Relaxed structures: Fd-3m Y2Ti2O7(100) on P21/m Zn3Mo2O9(10-2)

2 cells of Y2Ti2O7(100) on 1 of Zn3Mo2O9(10-2), with [011] along [010]; the film is strained by −0.5% and −3.3% in the plane and +1.5% along its normal. The learned potential PET-MAD placed the film on the substrate, for up to three pairs of terminations. DFT then relaxed up to 6 Å on each side of the interface, with the rest of the substrate held and the rest of the film rigid, and the same atoms of each slab alone.

The interface (20 Mo, 202 O, 32 Ti, 32 Y and 30 Zn atoms), relaxed in r2SCAN+rVV10:
316
Lattice="7.0909 0 0 0 13.7823 0 0 0 56" pbc="T T F"
O 1.777 5.531 6.62
O 0.218 9.21 6.668
O 3.32 9.203 6.671
Zn 5.314 9.259 7.104
Mo 1.769 9.637 7.465
O 1.773 11.38 7.674
Mo 1.773 4.695 8.084
O 5.312 10.93 8.052
O 0.215 3.723 8.193
O 3.33 3.72 8.201
O 5.321 7.656 8.192
O 1.771 0.929 8.304
Zn 5.32 3.902 8.656
Zn 0.089 1.559 8.783
Zn 3.451 1.567 8.783
Zn 1.773 12.884 8.887
O 5.318 2.025 9.116
O 1.767 8.939 9.083
O 3.891 13.198 9.102
O 6.745 13.189 9.1
Mo 5.315 12.167 9.303
O 1.77 5.912 9.358
O 5.317 5.36 9.874
Mo 5.319 7.129 9.86
Zn 1.772 7.539 10.425
O 3.887 7.732 10.709
O 6.75 7.731 10.712
O 1.774 11.95 10.653
O 0.32 1.89 10.867
O 3.226 1.894 10.868
O 5.315 11.388 10.88
Zn 5.317 2.002 11.095
Mo 1.772 2.423 11.743
O 1.769 4.172 11.796
Mo 1.773 11.228 12.244
O 5.318 0.515 12.329
O 5.318 3.554 12.271
O 1.773 7.424 12.398
O 0.341 10.195 12.465
O 3.205 10.195 12.465
Zn 5.318 10.486 12.604
Zn 0 8.042 12.848
Zn 3.545 8.042 12.848
Zn 1.773 5.599 13.093
O 3.886 5.89 13.231
O 6.75 5.89 13.231
O 5.318 8.661 13.298
O 1.773 1.787 13.368
O 1.773 12.531 13.425
Mo 5.318 4.857 13.452
O 5.318 11.921 13.928
Mo 5.318 13.684 13.975
Zn 1.773 0.28 14.609
O 1.773 4.674 14.799
O 3.886 0.472 14.862
O 6.751 0.472 14.862
O 0.34 8.337 14.99
O 3.205 8.337 14.99
O 5.318 4.136 15.054
Zn 5.318 8.53 15.243
Mo 1.773 8.908 15.877
O 1.773 10.671 15.925
Mo 1.773 3.953 16.4
O 5.318 10.061 16.428
O 5.318 7.023 16.485
O 1.773 0.149 16.554
O 0.341 2.92 16.621
O 3.205 2.92 16.621
Zn 5.318 3.211 16.76
Zn 0 0.767 17.004
Zn 3.545 0.767 17.004
Zn 1.773 12.107 17.249
O 3.886 12.397 17.387
O 6.75 12.397 17.387
O 5.318 1.386 17.454
O 1.773 8.295 17.524
O 1.773 5.256 17.581
Mo 5.318 11.364 17.608
O 5.318 4.646 18.084
Mo 5.318 6.409 18.131
Zn 1.773 6.787 18.765
O 3.886 6.98 19.018
O 6.751 6.98 19.018
O 1.773 11.181 18.955
O 0.34 1.062 19.146
O 3.205 1.062 19.146
O 5.318 10.643 19.21
Zn 5.318 1.255 19.399
Mo 1.773 1.633 20.034
O 1.773 3.396 20.081
O 5.318 2.786 20.584
Mo 1.773 10.46 20.556
O 5.318 13.53 20.641
O 1.773 6.656 20.71
O 0.341 9.427 20.778
O 3.205 9.427 20.778
Zn 5.318 9.718 20.916
Zn 0 7.275 21.161
Zn 3.545 7.275 21.161
Zn 1.773 4.832 21.405
O 3.886 5.122 21.544
O 6.75 5.122 21.544
O 5.318 7.894 21.611
O 1.773 1.02 21.68
Mo 5.316 4.089 21.769
O 1.737 11.738 21.761
O 5.303 11.175 22.129
Mo 5.23 12.922 22.279
Zn 1.639 13.302 22.894
O 3.74 13.562 23.011
O 0.581 7.741 23.248
O 6.639 13.574 23.17
O 1.903 4.074 23.285
O 5.319 3.347 23.36
Zn 5.441 7.875 23.521
O 3.373 7.954 23.481
Mo 1.866 8.317 24.335
O 5.349 6.19 24.408
O 6.102 9.313 24.64
O 4.813 11.845 24.581
O 3.115 1.961 24.681
O 1.876 10.062 24.692
Mo 1.83 3.202 24.822
O 1.619 13.266 24.829
O 0.345 2.199 25.011
Zn 5.235 2.489 25.087
Zn 3.595 13.683 25.086
Zn 6.98 0.232 25.187
O 0.344 4.829 25.385
Mo 5.575 10.67 25.601
Zn 1.798 11.622 25.848
O 5.249 0.717 25.931
Mo 5.93 5.522 25.924
O 1.827 7.48 25.877
O 2.504 3.877 26.337
O 5.197 3.893 26.445
O 6.961 11.475 26.353
O 4.08 6.105 26.789
O 4.43 9.892 26.794
O 3.346 12.434 26.765
O 6.555 6.733 27.185
Zn 1.385 6.663 27.624
Ti 3.648 4.558 27.805
Y 4.321 0.824 28.076
Y 4.554 7.776 28.138
Ti 3.765 11.28 28.217
O 2.031 4.973 28.662
O 4.016 2.979 28.775
O 2.383 7.718 28.96
O 4.888 12.498 28.96
O 2.428 0.833 29.132
O 2.226 11.48 29.056
O 6.972 3.328 29.245
O 4.504 5.61 29.255
O 4.206 9.764 29.293
O 0.012 9.979 29.271
O 5.736 0.893 29.754
Y 1.917 2.833 29.894
O 5.838 7.707 29.904
Y 1.967 9.554 30.259
Ti 5.864 9.579 30.439
Ti 5.877 2.677 30.453
Y 2.345 6.199 30.604
Y 2.148 13.132 30.638
Ti 5.638 6.008 30.665
Ti 5.644 12.977 30.652
O 5.735 11.258 31.421
O 5.717 4.303 31.517
O 0.187 2.265 31.638
O 2.228 4.262 31.609
O 0.234 6.278 31.616
O 0.139 13.262 31.609
O 4.297 2.241 31.727
O 4.195 13.23 31.672
O 4.26 6.324 31.792
O 0.128 9.192 31.774
O 4.347 9.174 31.832
O 2.185 11.196 31.755
O 2.202 7.796 32.233
O 2.186 0.802 32.41
Ti 3.98 0.966 33.024
Y 3.94 4.231 33.018
Y 0.458 4.296 32.971
Ti 0.461 7.759 33.023
Ti 4.006 7.862 33.048
Y 3.949 11.147 33.017
Y 0.455 11.155 33.048
Ti 0.45 0.889 33.069
O 5.75 0.865 33.846
O 5.75 7.756 33.846
O 0.749 2.28 34.309
O 3.659 2.278 34.31
O 5.749 4.313 34.28
O 0.752 6.345 34.309
O 3.655 6.347 34.309
O 0.749 9.171 34.309
O 3.659 9.169 34.31
O 5.749 11.204 34.28
O 0.752 13.236 34.309
O 3.655 13.238 34.309
O 2.205 4.31 34.744
O 2.205 11.201 34.744
Ti 2.205 2.586 35.58
Y 5.749 2.59 35.58
Ti 2.203 6.034 35.579
Y 5.75 6.035 35.58
Ti 2.205 9.478 35.58
Y 5.749 9.481 35.58
Ti 2.203 12.926 35.579
Y 5.75 12.926 35.58
O 2.205 0.865 36.418
O 2.205 7.756 36.418
O 3.659 5.724 36.849
O 3.659 12.615 36.849
O 5.749 0.867 36.88
O 0.752 2.899 36.851
O 3.655 2.899 36.852
O 0.748 5.726 36.85
O 5.749 7.759 36.88
O 0.752 9.79 36.851
O 3.655 9.79 36.852
O 0.748 12.617 36.85
O 5.75 4.31 37.313
O 5.75 11.201 37.313
Y 0.431 0.867 38.137
Y 3.977 0.866 38.137
Ti 0.432 4.312 38.135
Ti 3.977 4.312 38.135
Y 0.431 7.758 38.137
Y 3.977 7.757 38.137
Ti 0.432 11.203 38.135
Ti 3.977 11.203 38.135
O 2.204 4.31 38.958
O 2.204 11.201 38.958
O 2.203 0.867 39.393
O 0.109 2.902 39.421
O 4.298 2.9 39.422
O 0.114 5.724 39.422
O 4.294 5.726 39.421
O 2.203 7.759 39.393
O 0.109 9.793 39.421
O 4.298 9.791 39.422
O 0.114 12.615 39.422
O 4.294 12.617 39.421
O 5.75 0.865 39.857
O 5.75 7.756 39.857
Y 2.204 2.59 40.693
Ti 5.749 2.589 40.692
Y 2.203 6.035 40.693
Ti 5.75 6.032 40.692
Y 2.204 9.481 40.693
Ti 5.749 9.48 40.692
Y 2.203 12.927 40.693
Ti 5.75 12.923 40.692
O 5.75 4.31 41.531
O 5.75 11.201 41.531
O 0.114 2.279 41.962
O 4.293 2.281 41.963
O 2.204 4.313 41.993
O 0.11 6.345 41.964
O 4.298 6.344 41.964
O 0.114 9.17 41.962
O 4.293 9.172 41.963
O 2.204 11.204 41.993
O 0.11 13.236 41.964
O 4.298 13.235 41.964
O 2.204 0.865 42.426
O 2.204 7.756 42.426
Ti 0.433 0.759 43.25
Ti 3.994 0.836 43.222
Y 4.012 4.293 43.233
Ti 0.433 7.65 43.25
Ti 3.994 7.727 43.222
Y 4.012 11.184 43.233
Y 0.404 4.334 43.269
Y 0.404 11.225 43.269
O 5.74 0.887 43.934
O 5.74 7.778 43.934
O 0.875 6.311 44.381
O 0.875 13.202 44.381
O 3.757 6.257 44.522
O 3.757 13.148 44.522
O 5.74 4.236 44.58
O 5.74 11.127 44.58
O 3.693 2.189 44.746
O 3.693 9.08 44.746
O 0.652 2.187 44.773
O 2.172 4.153 44.759
O 0.652 9.079 44.773
O 2.172 11.044 44.759
Ti 2.352 5.83 45.708
Ti 2.352 12.721 45.708
Y 5.692 2.333 45.754
Ti 2.111 2.493 45.779
Y 5.692 9.224 45.754
Ti 2.111 9.384 45.779
Y 5.433 5.759 46.164
Y 5.433 12.65 46.164
O 2.307 0.735 46.452
O 2.307 7.626 46.452
O 0.663 5.562 46.786
O 0.663 12.453 46.786
O 3.459 5.154 46.912
O 3.459 12.045 46.912
O 6.027 0.742 47.18
O 6.027 7.633 47.18
O 5.894 3.88 47.463
O 5.894 10.771 47.463
O 1.437 2.796 47.6
O 1.437 9.687 47.6
Y 0.826 0.501 48.07
Ti 0.429 4.322 48.089
Y 0.826 7.392 48.07
Ti 0.429 11.213 48.089
O 0.603 5.58 49.343
O 0.603 12.471 49.343

The strained slab of Fd-3m Y2Ti2O7(100) alone (112 O, 32 Ti and 32 Y atoms), relaxed in r2SCAN+rVV10:
176
Lattice="7.0909 0 0 0 13.7823 0 0 0 35.84" pbc="T T F"
O 3.948 5.76 6.688
O 3.91 12.78 6.661
O 4.556 9.712 7.253
Ti 4.127 11.393 7.732
Y 4.477 7.644 7.786
Y 4.588 0.659 7.93
Ti 4.259 4.558 7.938
O 4.937 2.83 8.212
O 5.542 5.604 8.743
O 5.362 12.36 8.81
O 2.828 11.325 9.021
O 2.829 0.843 9.085
O 2.912 4.537 9.12
O 2.77 7.766 9.07
O 0.434 3.234 9.191
O 0.215 10.183 9.266
O 5.945 0.889 9.702
O 5.712 7.914 9.663
Ti 6.115 2.766 10.046
Y 2.152 9.554 10.187
Y 2.273 2.625 10.259
Y 2.252 6.186 10.432
Ti 6.099 9.623 10.382
Y 2.26 13.023 10.391
Ti 5.757 6.155 10.485
Ti 5.771 12.959 10.503
O 5.804 4.361 11.185
O 5.795 11.255 11.381
O 4.318 2.342 11.524
O 0.228 6.404 11.451
O 4.263 6.359 11.517
O 4.294 9.236 11.527
O 0.274 13.23 11.475
O 4.263 13.254 11.489
O 0.197 2.31 11.58
O 0.258 9.203 11.628
O 2.233 4.353 11.674
O 2.245 11.224 11.657
O 2.259 0.903 12.125
O 2.249 7.772 12.163
Ti 4.057 1.036 12.812
Y 0.463 4.276 12.83
Ti 4.024 7.919 12.824
Ti 0.505 0.944 12.873
Y 4.009 4.339 12.862
Y 4.005 11.244 12.882
Y 0.52 11.268 12.912
Ti 0.51 7.792 12.962
O 5.806 0.907 13.687
O 5.806 7.798 13.687
O 0.804 2.322 14.15
O 5.805 4.355 14.121
O 0.804 9.213 14.15
O 5.805 11.246 14.121
O 3.715 2.32 14.151
O 0.808 6.387 14.15
O 3.71 6.389 14.15
O 3.715 9.211 14.151
O 0.808 13.278 14.15
O 3.71 13.28 14.15
O 2.261 4.352 14.585
O 2.261 11.243 14.585
Ti 2.26 2.628 15.421
Y 5.804 2.632 15.422
Ti 2.259 6.076 15.421
Y 5.805 6.077 15.421
Ti 2.26 9.519 15.421
Y 5.804 9.523 15.422
Ti 2.259 12.967 15.421
Y 5.805 12.968 15.421
O 2.261 0.907 16.26
O 2.261 7.798 16.26
O 5.805 0.909 16.721
O 0.808 2.941 16.692
O 3.711 2.941 16.693
O 0.803 5.768 16.692
O 3.715 5.766 16.691
O 5.805 7.8 16.721
O 0.808 9.832 16.692
O 3.711 9.832 16.693
O 0.803 12.659 16.692
O 3.715 12.657 16.691
O 5.806 4.352 17.155
O 5.806 11.243 17.155
Y 0.486 0.908 17.978
Y 4.032 0.908 17.978
Ti 0.488 4.353 17.977
Ti 4.032 4.354 17.977
Y 0.486 7.8 17.978
Y 4.032 7.799 17.978
Ti 0.488 11.245 17.977
Ti 4.032 11.245 17.977
O 2.26 4.352 18.799
O 2.26 11.243 18.799
O 2.259 0.909 19.234
O 2.259 7.8 19.234
O 0.165 2.944 19.263
O 4.354 2.942 19.263
O 0.17 5.766 19.264
O 4.35 5.767 19.262
O 0.165 9.835 19.263
O 4.354 9.833 19.263
O 0.17 12.657 19.264
O 4.35 12.659 19.262
O 5.806 0.907 19.698
O 5.806 7.798 19.698
Y 2.26 2.632 20.534
Ti 5.805 2.631 20.533
Y 2.259 6.077 20.534
Ti 5.806 6.074 20.533
Y 2.26 9.523 20.534
Ti 5.805 9.522 20.533
Y 2.259 12.969 20.534
Ti 5.806 12.965 20.533
O 5.806 4.352 21.372
O 5.806 11.243 21.372
O 0.169 2.321 21.803
O 4.349 2.323 21.804
O 2.259 4.355 21.834
O 0.166 6.387 21.806
O 4.354 6.386 21.805
O 0.169 9.212 21.803
O 4.349 9.214 21.804
O 2.259 11.246 21.834
O 0.166 13.278 21.806
O 4.354 13.277 21.805
O 2.26 0.907 22.267
O 2.26 7.798 22.267
Ti 0.488 0.801 23.091
Ti 4.049 0.878 23.064
Y 4.067 4.335 23.074
Y 0.46 4.376 23.111
Ti 0.488 7.692 23.091
Ti 4.049 7.769 23.064
Y 4.067 11.226 23.074
Y 0.46 11.267 23.111
O 5.795 0.929 23.776
O 5.795 7.82 23.776
O 0.931 6.353 24.222
O 0.931 13.244 24.222
O 5.796 4.278 24.421
O 3.813 6.299 24.363
O 5.796 11.169 24.421
O 3.813 13.19 24.363
O 0.707 2.229 24.614
O 3.749 2.231 24.587
O 2.227 4.195 24.6
O 0.707 9.12 24.614
O 3.749 9.122 24.587
O 2.227 11.086 24.6
Ti 2.407 5.872 25.549
Ti 2.407 12.763 25.549
Y 5.748 2.375 25.595
Ti 2.167 2.535 25.62
Y 5.748 9.266 25.595
Ti 2.167 9.426 25.62
Y 5.489 5.801 26.005
Y 5.489 12.692 26.005
O 2.363 0.776 26.294
O 2.363 7.668 26.294
O 0.719 5.604 26.628
O 0.719 12.495 26.628
O 3.515 5.196 26.753
O 3.515 12.087 26.753
O 6.083 0.784 27.021
O 6.083 7.675 27.021
O 5.95 3.921 27.304
O 5.95 10.812 27.304
O 1.493 2.838 27.442
O 1.493 9.729 27.442
Y 0.882 0.543 27.911
Ti 0.485 4.363 27.93
Y 0.882 7.434 27.911
Ti 0.485 11.255 27.93
O 0.659 5.622 29.184
O 0.659 12.513 29.184

The interface (20 Mo, 202 O, 32 Ti, 32 Y and 30 Zn atoms), relaxed in r2SCAN+rVV10:
316
Lattice="7.0909 0 0 0 13.7823 0 0 0 57.6" pbc="T T F"
O 1.777 5.531 7.072
O 0.218 9.21 7.119
O 3.32 9.203 7.122
Zn 5.314 9.259 7.556
Mo 1.769 9.637 7.916
O 1.773 11.38 8.125
Mo 1.773 4.695 8.535
O 5.312 10.93 8.503
O 0.215 3.723 8.644
O 5.321 7.656 8.643
O 3.33 3.72 8.653
O 1.771 0.929 8.755
Zn 5.32 3.902 9.107
Zn 0.089 1.559 9.234
Zn 3.451 1.567 9.234
Zn 1.773 12.884 9.338
O 1.767 8.939 9.534
O 5.318 2.025 9.567
O 3.891 13.198 9.553
O 6.745 13.189 9.551
O 1.77 5.912 9.809
Mo 5.315 12.167 9.754
O 5.317 5.36 10.325
Mo 5.319 7.129 10.312
Zn 1.772 7.539 10.876
O 1.774 11.95 11.104
O 3.887 7.732 11.16
O 6.75 7.731 11.163
O 0.32 1.89 11.318
O 3.226 1.894 11.319
O 5.315 11.388 11.332
Zn 5.317 2.002 11.546
Mo 1.772 2.423 12.195
O 1.769 4.172 12.247
O 5.318 3.554 12.722
Mo 1.773 11.228 12.695
O 5.318 0.515 12.78
O 1.773 7.424 12.849
O 0.341 10.195 12.916
O 3.205 10.195 12.916
Zn 5.318 10.486 13.055
Zn 0 8.042 13.299
Zn 3.545 8.042 13.299
Zn 1.773 5.599 13.544
O 3.886 5.89 13.682
O 6.75 5.89 13.682
O 5.318 8.661 13.749
O 1.773 1.787 13.819
Mo 5.318 4.857 13.903
O 1.773 12.531 13.876
O 5.318 11.921 14.379
Mo 5.318 13.684 14.426
Zn 1.773 0.28 15.06
O 3.886 0.472 15.313
O 6.751 0.472 15.313
O 1.773 4.674 15.25
O 0.34 8.337 15.441
O 3.205 8.337 15.441
O 5.318 4.136 15.505
Zn 5.318 8.53 15.694
Mo 1.773 8.908 16.329
O 1.773 10.671 16.376
Mo 1.773 3.953 16.851
O 5.318 7.023 16.936
O 5.318 10.061 16.879
O 1.773 0.149 17.005
O 0.341 2.92 17.072
O 3.205 2.92 17.072
Zn 5.318 3.211 17.211
Zn 0 0.767 17.455
Zn 3.545 0.767 17.455
Zn 1.773 12.107 17.7
O 3.886 12.397 17.838
O 6.75 12.397 17.838
O 5.318 1.386 17.905
O 1.773 5.256 18.032
O 1.773 8.295 17.975
Mo 5.318 11.364 18.06
O 5.318 4.646 18.535
Mo 5.318 6.409 18.582
Zn 1.773 6.787 19.216
O 1.773 11.181 19.406
O 3.886 6.98 19.47
O 6.751 6.98 19.47
O 0.34 1.062 19.598
O 3.205 1.062 19.598
O 5.318 10.643 19.661
Zn 5.318 1.255 19.851
Mo 1.773 1.633 20.485
O 1.773 3.396 20.532
O 5.318 2.786 21.035
Mo 1.773 10.46 21.008
O 5.318 13.53 21.092
O 1.773 6.656 21.162
O 0.341 9.427 21.229
O 3.205 9.427 21.229
Zn 5.318 9.718 21.367
Zn 0 7.275 21.612
Zn 3.545 7.275 21.612
Zn 1.773 4.832 21.856
O 3.886 5.122 21.995
O 6.75 5.122 21.995
O 1.773 1.02 22.131
O 5.318 7.894 22.062
O 1.797 11.799 22.143
Mo 5.315 4.088 22.216
O 5.201 11.167 22.678
Mo 5.308 12.923 22.735
O 1.941 3.483 23.286
Zn 1.869 13.306 23.385
O 0.386 7.803 23.575
O 6.802 13.378 23.615
O 3.928 13.611 23.596
O 5.296 3.418 23.844
O 3.249 7.889 23.935
Zn 5.317 7.747 24.074
Mo 1.7 8.578 24.495
O 1.794 10.348 24.553
Mo 2.019 3.595 25.028
O 5.755 9.385 25.067
O 2.379 5.306 25.278
O 1.859 13.456 25.353
Zn 5.572 2.633 25.612
O 5.268 6.361 25.586
Zn 7.054 13.727 25.646
O 0.455 3.119 25.667
O 3.256 2.52 25.79
O 4.22 11.72 25.756
Zn 3.606 0.413 25.916
O 5.492 0.814 26.122
O 1.335 8.144 26.137
Zn 2.078 11.615 26.075
Mo 5.581 10.706 26.203
O 7.046 11.733 26.308
Zn 2.016 6.41 26.789
Mo 5.696 5.531 27.103
O 5.242 3.769 27.253
O 0.313 5.62 27.278
O 5.247 10.003 27.789
O 3.062 0.602 27.93
O 2.797 4.758 28.038
O 2.588 11.457 27.974
O 2.824 7.589 28.118
O 5.106 6.331 28.555
Y 3.534 2.757 28.704
Y 3.459 9.525 29.012
Ti 2.884 12.947 29.025
Ti 3.117 6.127 29.179
O 1.456 13.047 30.169
O 1.959 2.676 30.25
O 1.582 6.108 30.296
O 3.809 11.622 30.301
O 3.834 0.553 30.373
O 3.889 4.674 30.393
O 1.766 9.58 30.405
O 3.782 7.608 30.499
O 5.515 2.646 30.774
O 5.449 9.584 30.86
Y 1.857 0.996 31.543
Ti 5.146 0.978 31.544
Ti 5.197 4.319 31.608
Y 1.874 4.36 31.568
Y 1.79 7.857 31.627
Y 1.766 11.29 31.596
Ti 5.131 11.268 31.571
Ti 5.157 7.895 31.651
O 5.826 13.007 31.718
O 5.736 6.117 31.864
O 6.772 1.263 32.839
O 6.814 4.071 32.812
O 6.794 8.159 32.848
O 6.759 10.993 32.84
O 3.938 1.145 32.943
O 3.902 11.129 32.933
O 3.95 4.178 32.959
O 1.783 6.091 33.005
O 3.939 8.043 33.021
O 1.772 13.047 32.968
O 1.837 2.659 33.387
O 1.823 9.596 33.422
Y 7.024 6.1 34.038
Y 7.015 13.034 34.022
Ti 0.036 2.66 34.088
Ti 0.011 9.581 34.114
Ti 3.577 2.673 34.228
Ti 3.555 9.571 34.235
Y 3.374 13.024 34.344
Y 3.388 6.12 34.352
O 5.301 2.68 34.994
O 5.301 9.571 34.994
O 5.3 6.128 35.429
O 5.3 13.019 35.429
O 0.303 1.269 35.458
O 3.206 1.271 35.457
O 0.3 4.095 35.457
O 3.21 4.093 35.458
O 0.303 8.16 35.458
O 3.206 8.162 35.457
O 0.3 10.986 35.457
O 3.21 10.984 35.458
O 1.756 6.125 35.893
O 1.756 13.016 35.893
Ti 1.754 0.958 36.728
Y 5.301 0.959 36.729
Ti 1.756 4.401 36.728
Y 5.3 4.405 36.729
Ti 1.754 7.849 36.728
Y 5.301 7.85 36.729
Ti 1.756 11.292 36.728
Y 5.3 11.296 36.729
O 1.756 2.68 37.567
O 1.756 9.571 37.567
O 3.21 0.648 37.998
O 0.299 0.65 37.999
O 5.3 2.682 38.029
O 0.303 4.714 38
O 3.206 4.714 38
O 0.299 7.541 37.999
O 3.21 7.539 37.998
O 5.3 9.573 38.029
O 0.303 11.605 38
O 3.206 11.605 38
O 5.301 6.125 38.462
O 5.301 13.016 38.462
Y 3.528 2.681 39.285
Y 7.072 2.681 39.285
Ti 3.528 6.127 39.284
Ti 7.074 6.126 39.284
Y 3.528 9.572 39.285
Y 7.072 9.573 39.285
Ti 3.528 13.018 39.284
Ti 7.074 13.018 39.284
O 1.756 6.125 40.107
O 1.756 13.016 40.107
O 1.754 2.682 40.541
O 1.754 9.573 40.541
O 3.845 0.649 40.57
O 6.756 0.647 40.571
O 3.849 4.715 40.57
O 6.751 4.717 40.57
O 3.845 7.54 40.57
O 6.756 7.539 40.571
O 3.849 11.606 40.57
O 6.751 11.608 40.57
O 5.301 2.68 41.005
O 5.301 9.571 41.005
Y 1.754 0.959 41.841
Ti 5.301 0.956 41.841
Y 1.755 4.405 41.841
Ti 5.3 4.404 41.84
Ti 5.301 7.847 41.841
Y 1.754 7.85 41.841
Y 1.755 11.296 41.841
Ti 5.3 11.295 41.84
O 5.301 6.125 42.679
O 5.301 13.016 42.679
O 3.849 1.268 43.112
O 6.752 1.269 43.113
O 3.844 4.096 43.111
O 6.756 4.094 43.11
O 1.755 6.128 43.141
O 3.849 8.159 43.112
O 6.752 8.16 43.113
O 3.844 10.987 43.111
O 6.756 10.985 43.11
O 1.755 13.019 43.141
O 1.755 2.68 43.575
O 1.755 9.571 43.575
Ti 7.089 2.681 44.273
Ti 7.089 9.572 44.273
Y 7.038 6.127 44.352
Y 7.038 13.018 44.352
Ti 3.594 2.683 44.488
Y 3.517 6.13 44.468
Ti 3.594 9.574 44.488
Y 3.517 13.021 44.468
O 5.328 2.682 45.114
O 5.328 9.573 45.114
O 0.265 1.27 45.63
O 0.265 4.094 45.629
O 5.334 6.127 45.606
O 0.265 8.161 45.63
O 0.265 10.985 45.629
O 5.334 13.018 45.606
O 3.286 1.266 45.826
O 3.287 4.097 45.828
O 3.286 8.157 45.826
O 3.287 10.989 45.828
O 1.823 6.126 46.121
O 1.823 13.018 46.121
Ti 1.561 1.009 46.861
Ti 1.562 4.35 46.862
Ti 1.561 7.9 46.861
Ti 1.562 11.241 46.862
Y 5.358 0.966 46.997
Y 5.358 4.401 46.998
Y 5.358 7.857 46.997
Y 5.358 11.292 46.998
O 1.839 2.68 47.765
O 1.839 9.571 47.765
O 0.39 0.524 48.127
O 0.39 4.839 48.129
O 0.39 7.415 48.127
O 0.39 11.73 48.129
O 5.497 2.682 48.24
O 5.497 9.573 48.24
O 5.05 6.128 48.397
O 5.05 13.019 48.397
Y 0.074 2.68 49.538
Y 0.074 9.571 49.538
Ti 6.579 6.126 49.553
Ti 6.579 13.017 49.553
O 6.713 0.745 50.507
O 6.706 4.615 50.505
O 6.713 7.636 50.507
O 6.706 11.506 50.505
